Relaxed surfaces of MnTiGe2Co4 (P4/mmm)

Miller indices refer to the conventional cell with roughly a = 4.0 Å, c = 5.7 Å. A slab's termination, or an adsorbate's site, needn't be the most stable one. Unless it was free, the lattice is the bulk crystal's, which may come from another functional.

A (100) slab (12 Co, 6 Ge, 3 Mn and 3 Ti atoms, net moment 21.5 μB), relaxed in r2SCAN with the first 8 atoms held:
24
Lattice="4.0714 0 0 0 5.7317 0 0 0 24.8785" pbc="T T F"
Mn 0 0 11.421
Co 2.036 1.431 11.421
Ge 0 2.866 11.421
Co 2.036 4.301 11.421
Ge 2.036 0 13.457
Co 0 1.431 13.457
Ti 2.036 2.866 13.457
Co 0 4.301 13.457
Mn 0 0 7.349
Co 2.036 1.489 7.366
Ge 0 2.866 7.356
Co 2.036 4.242 7.366
Ge 2.036 0 9.344
Co 0 1.429 9.411
Ti 2.036 2.866 9.371
Co 0 4.303 9.411
Mn 0 0 15.44
Co 2.036 1.445 15.527
Ge 0 2.866 15.513
Co 2.036 4.287 15.527
Co 0 1.363 17.427
Co 0 4.369 17.427
Ge 2.036 0 17.61
Ti 2.036 2.866 17.582

A (112) slab (24 Co, 12 Ge, 6 Mn and 6 Ti atoms, net moment 42.2 μB), relaxed in r2SCAN:
48
Lattice="5.7578 0 0 0 8.1243 0 0 0 24.8583" pbc="T T F"
Ge 0 2.004 7.263
Ti 2.879 2.017 7.302
Mn 2.879 6.062 7.318
Co 1.376 4.014 7.417
Co 4.382 4.014 7.417
Ge 0 6.055 7.362
Co 1.372 8.118 7.423
Co 4.386 8.118 7.423
Ge 2.879 4.047 9.341
Co 1.464 2.018 9.353
Co 4.293 2.018 9.353
Mn 0 4.026 9.42
Co 1.435 6.061 9.4
Co 4.323 6.061 9.4
Ti 0 8.112 9.386
Ge 2.879 8.092 9.366
Ge 0 2.004 11.397
Mn 2.879 2.001 11.402
Co 1.449 4.029 11.418
Co 4.309 4.029 11.418
Ge 0 6.066 11.418
Ti 2.879 6.066 11.422
Co 1.442 8.102 11.426
Co 4.316 8.102 11.426
Co 1.437 1.988 13.433
Co 4.321 1.988 13.433
Ti 0 4.025 13.437
Ge 2.879 4.025 13.44
Co 1.43 6.062 13.44
Co 4.328 6.062 13.44
Mn 0 8.09 13.456
Ge 2.879 8.086 13.462
Mn 2.879 6.065 15.438
Ge 0 1.999 15.492
Ti 2.879 1.979 15.472
Co 1.444 4.03 15.458
Co 4.314 4.03 15.458
Ge 0 6.043 15.517
Co 1.414 8.073 15.505
Co 4.343 8.073 15.505
Co 1.507 1.973 17.435
Co 4.251 1.973 17.435
Co 1.503 6.077 17.442
Co 4.255 6.077 17.442
Mn 0 4.029 17.541
Ge 2.879 4.035 17.496
Ti 0 8.073 17.556
Ge 2.879 8.087 17.595

A (113) slab (28 Co, 14 Ge, 7 Mn and 7 Ti atoms, net moment 50.9 μB), relaxed in r2SCAN with the first 20 atoms held:
56
Lattice="5.7578 0 0 2.8789 10.3656 0 0 0 25.4471" pbc="T T F"
Co 1.439 5.16 10.93
Co 4.318 5.16 10.93
Ge 2.879 7.153 11.33
Ti 5.758 7.153 11.33
Co 4.318 9.146 11.73
Co 7.197 9.146 11.73
Mn 2.879 0.771 12.126
Ge 5.758 0.771 12.126
Co 1.439 2.761 12.522
Co 4.318 2.761 12.522
Ti 2.879 4.754 12.922
Ge 5.758 4.754 12.922
Co 4.318 6.747 13.321
Co 7.197 6.747 13.321
Mn 2.879 8.737 13.718
Ge 5.758 8.737 13.718
Co 1.439 0.362 14.114
Co 4.318 0.362 14.114
Ge 2.879 2.355 14.514
Ti 5.758 2.355 14.514
Ge 2.879 8.029 7.428
Mn 5.758 7.954 7.352
Co 4.282 9.974 7.819
Co 7.234 9.974 7.819
Ti 2.879 1.625 8.114
Ge 5.758 1.575 8.073
Co 1.355 3.523 8.612
Co 4.403 3.523 8.612
Mn 2.879 5.55 8.816
Ge 5.758 5.565 8.917
Co 4.326 7.546 9.335
Co 7.19 7.546 9.335
Ge 5.758 9.56 9.742
Ti 2.879 9.576 9.761
Co 1.464 1.202 10.125
Co 4.294 1.202 10.125
Ge 2.879 3.2 10.491
Mn 5.758 3.157 10.577
Co 1.436 4.357 14.908
Co 4.322 4.357 14.908
Ge 2.879 6.32 15.344
Mn 5.758 6.355 15.278
Co 4.301 8.306 15.695
Co 7.215 8.306 15.695
Ge 2.879 10.339 16.109
Ti 5.758 10.339 16.105
Co 1.418 1.939 16.513
Co 4.339 1.939 16.513
Ge 5.758 3.972 16.89
Mn 2.879 3.974 16.955
Co 4.38 6.002 17.24
Co 7.136 6.002 17.24
Ge 5.758 7.937 17.747
Ti 2.879 7.968 17.682
Co 4.381 9.926 17.962
Co 7.135 9.926 17.962

A (312) slab (36 Co, 18 Ge, 9 Mn and 9 Ti atoms, net moment 63.4 μB), relaxed in r2SCAN with the first 32 atoms held:
72
Lattice="8.1243 0 0 -0.037 9.9577 0 0 0 25.2715" pbc="T T F"
Co 0.011 0.841 10.873
Co 4.07 0.839 10.875
Mn 0 3.329 10.874
Ti 4.062 3.329 10.874
Co -0.011 5.818 10.875
Co 4.054 5.82 10.873
Ge -0.018 8.308 10.874
Ge 4.044 8.308 10.874
Ge 2.04 1.672 12.049
Ge 6.102 1.672 12.049
Co 2.03 4.16 12.049
Co 6.095 4.163 12.048
Ti 2.022 6.651 12.049
Mn 6.084 6.651 12.049
Co 2.014 9.142 12.048
Co 6.073 9.139 12.049
Ti 0.018 0.015 13.223
Mn 4.081 0.015 13.223
Co 0.011 2.506 13.222
Co 4.07 2.503 13.224
Ge 0 4.994 13.223
Ge 4.062 4.994 13.223
Co -0.011 7.482 13.224
Co 4.054 7.485 13.222
Co 2.051 0.849 14.396
Co 6.11 0.846 14.398
Mn 2.04 3.337 14.397
Ti 6.102 3.337 14.397
Co 2.03 5.825 14.398
Co 6.095 5.828 14.396
Ge 2.022 8.316 14.397
Ge 6.084 8.316 14.397
Mn 6.114 3.282 7.413
Co 6.088 5.817 7.438
Ge 6.074 8.237 7.406
Co 6.136 0.695 7.566
Ge 0.016 1.635 8.491
Ge 4.073 1.644 8.493
Ti 0.016 6.628 8.508
Mn 3.999 6.644 8.516
Co 0.003 4.101 8.614
Co 4.079 4.074 8.594
Co 4.09 9.147 8.566
Co 8.052 9.12 8.589
Mn 2.048 0.047 9.611
Co 2.022 2.58 9.627
Ge 2.045 5.028 9.645
Co 6.109 2.483 9.75
Ge 6.088 4.956 9.689
Co 6.109 7.417 9.74
Co 1.985 7.52 9.695
Ti 6.06 9.935 9.73
Mn -0.009 6.66 15.442
Ge 0.028 1.686 15.543
Co 0.025 9.174 15.545
Co 0.026 4.188 15.579
Co 4.025 9.112 15.565
Ge 4.098 1.637 15.661
Co 4.067 4.089 15.665
Ti 4.06 6.664 15.711
Co 2.006 2.6 16.684
Co 6.198 2.606 16.707
Co 6.215 7.444 16.667
Co 1.883 7.463 16.666
Ti 2.097 0.018 16.769
Mn 6.071 0.009 16.762
Ge 2.09 5.043 16.823
Ge 6.082 5.028 16.791
Co 0.024 6.056 17.709
Co 0.041 0.882 17.799
Ti 0.047 3.494 17.831
Ge -0.019 8.457 17.921
